Relaxed structures from a DFT study of CO2 adsorbed on Al-terminated Al3Ti(110)

They can include metastable forms and reference structures, such as a clean host or a free molecule. Learned potentials proposed many of the starting structures, and made any amorphous part.

A slab (Al66CO2Ti18), relaxed in rev-vdW-DF2 with the first 48 atoms held:
87
Lattice="10.842 0 0 -2.7105 12.9145 0 0 0 25" pbc="T T F"
Al 1.355 2.152 6
Al 4.066 2.152 6
Al 6.776 2.152 6
Al 9.487 2.152 6
Al -1.355 6.457 6
Al 1.355 6.457 6
Al 4.066 6.457 6
Al 6.776 6.457 6
Al -1.355 10.762 6
Al 1.355 10.762 6
Al 4.066 10.762 6
Al 6.776 10.762 6
Al 0 0 7.355
Ti 2.711 0 7.355
Al 5.421 0 7.355
Ti 8.132 0 7.355
Ti 0 4.305 7.355
Al 2.71 4.305 7.355
Ti 5.421 4.305 7.355
Al 8.132 4.305 7.355
Al 0 8.61 7.355
Ti 2.711 8.61 7.355
Al 5.421 8.61 7.355
Ti 8.131 8.61 7.355
Al 1.355 2.152 8.71
Al 4.066 2.152 8.71
Al 6.776 2.152 8.71
Al 9.487 2.152 8.71
Al -1.355 6.457 8.71
Al 1.355 6.457 8.71
Al 4.066 6.457 8.71
Al 6.776 6.457 8.71
Al -1.355 10.762 8.71
Al 1.355 10.762 8.71
Al 4.066 10.762 8.71
Al 6.776 10.762 8.71
Ti 0 0 10.066
Al 2.711 0 10.066
Ti 5.421 0 10.066
Al 8.132 0 10.066
Al 0 4.305 10.066
Ti 2.71 4.305 10.066
Al 5.421 4.305 10.066
Ti 8.132 4.305 10.066
Ti 0 8.61 10.066
Al 2.711 8.61 10.066
Ti 5.421 8.61 10.066
Al 8.131 8.61 10.066
Al 9.489 2.147 11.411
Al 1.359 2.153 11.406
Al 4.071 2.156 11.41
Al 6.779 2.153 11.414
Al -1.345 6.455 11.363
Al 1.36 6.459 11.409
Al 4.07 6.456 11.378
Al -1.343 10.762 11.366
Al 1.361 10.762 11.411
Al 4.069 10.765 11.378
Al 6.781 6.481 11.453
Al 6.781 10.738 11.451
Ti 2.735 0.017 12.765
Ti 0.026 4.284 12.768
Ti 5.427 4.321 12.795
Ti 2.721 8.609 12.775
Al 5.401 8.611 12.816
Ti 8.126 8.611 12.849
Ti 5.428 12.903 12.799
Al 0.027 0.008 12.975
Al 5.431 0.021 12.962
Al 2.723 4.282 12.959
Al 8.157 4.297 12.978
Al 0.017 8.611 12.979
Al -1.269 6.415 13.978
Al 4.056 6.437 14.018
Al -1.268 10.807 13.98
Al 4.056 10.783 14.02
Al 6.792 2.149 14.075
Al 9.501 2.145 14.073
Al 1.378 2.152 14.065
Al 4.09 2.162 14.07
Al 1.383 6.446 14.059
Al 1.383 10.775 14.062
Al 6.783 6.348 14.194
Al 6.782 10.869 14.192
C 7.263 8.61 14.982
O 6.961 7.505 15.629
O 6.964 9.716 15.63

A slab (Al66CO2Ti18), relaxed in rev-vdW-DF2 with the first 48 atoms held:
87
Lattice="10.842 0 0 -2.7105 12.9145 0 0 0 25" pbc="T T F"
Al 1.355 2.152 6
Al 4.066 2.152 6
Al 6.776 2.152 6
Al 9.487 2.152 6
Al -1.355 6.457 6
Al 1.355 6.457 6
Al 4.066 6.457 6
Al 6.776 6.457 6
Al -1.355 10.762 6
Al 1.355 10.762 6
Al 4.066 10.762 6
Al 6.776 10.762 6
Al 0 0 7.355
Ti 2.711 0 7.355
Al 5.421 0 7.355
Ti 8.132 0 7.355
Ti 0 4.305 7.355
Al 2.71 4.305 7.355
Ti 5.421 4.305 7.355
Al 8.132 4.305 7.355
Al 0 8.61 7.355
Ti 2.711 8.61 7.355
Al 5.421 8.61 7.355
Ti 8.131 8.61 7.355
Al 1.355 2.152 8.71
Al 4.066 2.152 8.71
Al 6.776 2.152 8.71
Al 9.487 2.152 8.71
Al -1.355 6.457 8.71
Al 1.355 6.457 8.71
Al 4.066 6.457 8.71
Al 6.776 6.457 8.71
Al -1.355 10.762 8.71
Al 1.355 10.762 8.71
Al 4.066 10.762 8.71
Al 6.776 10.762 8.71
Ti 0 0 10.066
Al 2.711 0 10.066
Ti 5.421 0 10.066
Al 8.132 0 10.066
Al 0 4.305 10.066
Ti 2.71 4.305 10.066
Al 5.421 4.305 10.066
Ti 8.132 4.305 10.066
Ti 0 8.61 10.066
Al 2.711 8.61 10.066
Ti 5.421 8.61 10.066
Al 8.131 8.61 10.066
Al 1.352 2.157 11.408
Al 4.066 2.154 11.409
Al 6.779 2.151 11.412
Al 9.486 2.153 11.414
Al 4.049 6.449 11.414
Al -1.35 6.452 11.422
Al 1.368 6.458 11.44
Al 6.771 6.454 11.409
Al -1.362 10.764 11.406
Al 1.34 10.775 11.355
Al 6.771 10.774 11.403
Al 4.066 10.754 11.467
Ti 2.689 8.632 12.694
Ti 2.687 0.024 12.778
Ti 0.002 4.308 12.799
Ti 5.425 4.302 12.784
Al 5.42 8.606 12.848
Ti 8.122 8.615 12.771
Ti 5.412 12.907 12.806
Al 2.702 4.322 12.926
Al -0.018 8.596 12.941
Al 10.821 0.003 12.979
Al 8.135 4.3 12.971
Al 2.705 12.888 13.045
Al 1.268 10.799 13.965
Al 1.344 2.161 14.065
Al 4.061 2.162 14.063
Al 6.766 2.154 14.067
Al 9.476 2.152 14.069
Al 4.165 6.365 14.097
Al -1.354 6.469 14.086
Al 1.333 6.481 14.136
Al 6.811 6.473 14.062
Al 6.734 10.75 14.053
Al -1.4 10.756 14.057
Al 4.025 10.641 14.261
C 3.085 8.402 14.763
O 2.829 7.071 15.296
O 3.59 9.23 15.605

A slab (Al66CO2Ti18), relaxed in rev-vdW-DF2 with the first 48 atoms held:
87
Lattice="10.842 0 0 -2.7105 12.9145 0 0 0 25" pbc="T T F"
Al 1.355 2.152 6
Al 4.066 2.152 6
Al 6.776 2.152 6
Al 9.487 2.152 6
Al -1.355 6.457 6
Al 1.355 6.457 6
Al 4.066 6.457 6
Al 6.776 6.457 6
Al -1.355 10.762 6
Al 1.355 10.762 6
Al 4.066 10.762 6
Al 6.776 10.762 6
Al 0 0 7.355
Ti 2.711 0 7.355
Al 5.421 0 7.355
Ti 8.132 0 7.355
Ti 0 4.305 7.355
Al 2.71 4.305 7.355
Ti 5.421 4.305 7.355
Al 8.132 4.305 7.355
Al 0 8.61 7.355
Ti 2.711 8.61 7.355
Al 5.421 8.61 7.355
Ti 8.131 8.61 7.355
Al 1.355 2.152 8.71
Al 4.066 2.152 8.71
Al 6.776 2.152 8.71
Al 9.487 2.152 8.71
Al -1.355 6.457 8.71
Al 1.355 6.457 8.71
Al 4.066 6.457 8.71
Al 6.776 6.457 8.71
Al -1.355 10.762 8.71
Al 1.355 10.762 8.71
Al 4.066 10.762 8.71
Al 6.776 10.762 8.71
Ti 0 0 10.066
Al 2.711 0 10.066
Ti 5.421 0 10.066
Al 8.132 0 10.066
Al 0 4.305 10.066
Ti 2.71 4.305 10.066
Al 5.421 4.305 10.066
Ti 8.132 4.305 10.066
Ti 0 8.61 10.066
Al 2.711 8.61 10.066
Ti 5.421 8.61 10.066
Al 8.131 8.61 10.066
Al 9.486 2.16 11.343
Al 4.066 10.755 11.343
Al 1.349 2.15 11.408
Al 4.064 2.165 11.407
Al 1.355 6.457 11.408
Al 4.068 6.457 11.409
Al 6.776 6.457 11.419
Al 9.484 6.457 11.409
Al -1.354 10.75 11.407
Al 1.361 10.765 11.408
Al 6.779 2.146 11.465
Al 6.774 10.769 11.465
Ti 8.131 0 12.733
Ti 2.711 0 12.758
Ti 0.011 4.309 12.777
Ti 5.421 4.3 12.809
Ti 2.7 8.605 12.777
Ti 8.131 8.615 12.809
Al 5.397 0.041 12.867
Al -2.687 12.874 12.867
Al 2.719 4.309 12.98
Al -0.009 8.606 12.979
Al 8.123 4.235 13.053
Al 5.429 8.68 13.053
Al 9.582 2.127 13.933
Al 3.971 10.787 13.932
Al 1.391 2.135 14.055
Al 4.077 2.147 14.065
Al 1.355 6.457 14.062
Al 4.074 6.463 14.058
Al 6.776 6.457 14.069
Al 9.478 6.452 14.058
Al -1.366 10.767 14.065
Al 1.319 10.78 14.055
Al 6.769 2.037 14.257
Al 6.783 10.878 14.257
C 8.131 0 14.944
O 7.481 0.92 15.635
O 6.071 11.995 15.635

A slab (Al66CO2Ti18), relaxed in rev-vdW-DF2 with the first 48 atoms held:
87
Lattice="10.842 0 0 -2.7105 12.9145 0 0 0 25" pbc="T T F"
Al 1.355 2.152 6
Al 4.066 2.152 6
Al 6.776 2.152 6
Al 9.487 2.152 6
Al -1.355 6.457 6
Al 1.355 6.457 6
Al 4.066 6.457 6
Al 6.776 6.457 6
Al -1.355 10.762 6
Al 1.355 10.762 6
Al 4.066 10.762 6
Al 6.776 10.762 6
Al 0 0 7.355
Ti 2.711 0 7.355
Al 5.421 0 7.355
Ti 8.132 0 7.355
Ti 0 4.305 7.355
Al 2.71 4.305 7.355
Ti 5.421 4.305 7.355
Al 8.132 4.305 7.355
Al 0 8.61 7.355
Ti 2.711 8.61 7.355
Al 5.421 8.61 7.355
Ti 8.131 8.61 7.355
Al 1.355 2.152 8.71
Al 4.066 2.152 8.71
Al 6.776 2.152 8.71
Al 9.487 2.152 8.71
Al -1.355 6.457 8.71
Al 1.355 6.457 8.71
Al 4.066 6.457 8.71
Al 6.776 6.457 8.71
Al -1.355 10.762 8.71
Al 1.355 10.762 8.71
Al 4.066 10.762 8.71
Al 6.776 10.762 8.71
Ti 0 0 10.066
Al 2.711 0 10.066
Ti 5.421 0 10.066
Al 8.132 0 10.066
Al 0 4.305 10.066
Ti 2.71 4.305 10.066
Al 5.421 4.305 10.066
Ti 8.132 4.305 10.066
Ti 0 8.61 10.066
Al 2.711 8.61 10.066
Ti 5.421 8.61 10.066
Al 8.131 8.61 10.066
Al 1.358 2.158 11.408
Al 4.068 2.154 11.406
Al 6.776 2.15 11.403
Al 9.486 2.155 11.408
Al 6.771 6.449 11.439
Al -1.355 6.458 11.391
Al 1.361 6.458 11.392
Al -1.358 10.768 11.408
Al 1.355 10.771 11.406
Al 4.064 10.762 11.405
Al 6.773 10.761 11.406
Al 4.077 6.451 11.46
Ti 2.709 0.013 12.785
Ti 0.002 4.307 12.767
Ti 5.43 4.282 12.762
Ti 2.689 8.622 12.765
Ti 8.137 8.614 12.768
Ti 5.42 12.91 12.789
Al 8.138 4.319 12.947
Al -0.011 8.632 12.947
Al 5.416 8.565 12.928
Al 5.42 0.008 12.971
Al 10.84 0.002 12.975
Al 2.714 4.333 12.967
Al -1.334 6.469 14.04
Al 1.297 6.479 14.036
Al 1.352 2.16 14.063
Al 4.064 2.171 14.064
Al 6.785 2.162 14.062
Al 9.488 2.156 14.066
Al 6.869 6.499 14.132
Al 4.058 10.742 14.059
Al 6.775 10.748 14.058
Al -1.36 10.762 14.064
Al 1.349 10.764 14.059
Al 3.921 6.563 14.214
C 5.841 5.943 15.865
O 4.528 6.188 15.871
O 6.459 5.482 16.802

A slab (Al66CO2Ti18), relaxed in rev-vdW-DF2 with the first 48 atoms held:
87
Lattice="10.842 0 0 -2.7105 12.9145 0 0 0 25" pbc="T T F"
Al 1.355 2.152 6
Al 4.066 2.152 6
Al 6.776 2.152 6
Al 9.487 2.152 6
Al -1.355 6.457 6
Al 1.355 6.457 6
Al 4.066 6.457 6
Al 6.776 6.457 6
Al -1.355 10.762 6
Al 1.355 10.762 6
Al 4.066 10.762 6
Al 6.776 10.762 6
Al 0 0 7.355
Ti 2.711 0 7.355
Al 5.421 0 7.355
Ti 8.132 0 7.355
Ti 0 4.305 7.355
Al 2.71 4.305 7.355
Ti 5.421 4.305 7.355
Al 8.132 4.305 7.355
Al 0 8.61 7.355
Ti 2.711 8.61 7.355
Al 5.421 8.61 7.355
Ti 8.131 8.61 7.355
Al 1.355 2.152 8.71
Al 4.066 2.152 8.71
Al 6.776 2.152 8.71
Al 9.487 2.152 8.71
Al -1.355 6.457 8.71
Al 1.355 6.457 8.71
Al 4.066 6.457 8.71
Al 6.776 6.457 8.71
Al -1.355 10.762 8.71
Al 1.355 10.762 8.71
Al 4.066 10.762 8.71
Al 6.776 10.762 8.71
Ti 0 0 10.066
Al 2.711 0 10.066
Ti 5.421 0 10.066
Al 8.132 0 10.066
Al 0 4.305 10.066
Ti 2.71 4.305 10.066
Al 5.421 4.305 10.066
Ti 8.132 4.305 10.066
Ti 0 8.61 10.066
Al 2.711 8.61 10.066
Ti 5.421 8.61 10.066
Al 8.131 8.61 10.066
Al 1.353 2.153 11.406
Al 4.064 2.151 11.405
Al 6.776 2.155 11.404
Al 9.475 2.162 11.406
Al 4.07 6.436 11.419
Al 1.357 6.459 11.393
Al 9.481 6.456 11.39
Al -1.348 10.773 11.403
Al 1.365 10.77 11.405
Al 4.073 10.763 11.403
Al 6.778 10.766 11.402
Al 6.765 6.441 11.49
Ti 2.71 0 12.778
Ti -0.022 4.301 12.762
Ti 2.728 8.606 12.783
Ti 8.181 8.641 12.759
Ti 5.422 12.912 12.778
Al 2.654 4.264 12.87
Ti 5.378 4.319 12.88
Al 0.036 8.636 12.939
Al 8.113 4.355 12.989
Al 5.448 8.568 12.954
Al 2.714 12.908 12.956
Al 8.13 12.904 12.97
Al 1.334 6.438 14.036
Al -1.254 6.487 14.034
Al 1.339 2.139 14.065
Al 4.036 2.119 14.053
Al 6.776 2.142 14.06
Al 9.471 2.149 14.06
Al 3.932 6.531 14.081
Al 6.793 10.748 14.056
Al -1.336 10.764 14.057
Al 1.374 10.76 14.063
Al 4.085 10.76 14.057
Al 7.03 6.696 14.216
O 4.867 5.2 14.893
C 6.076 5.592 15.601
O 6.282 5.122 16.684
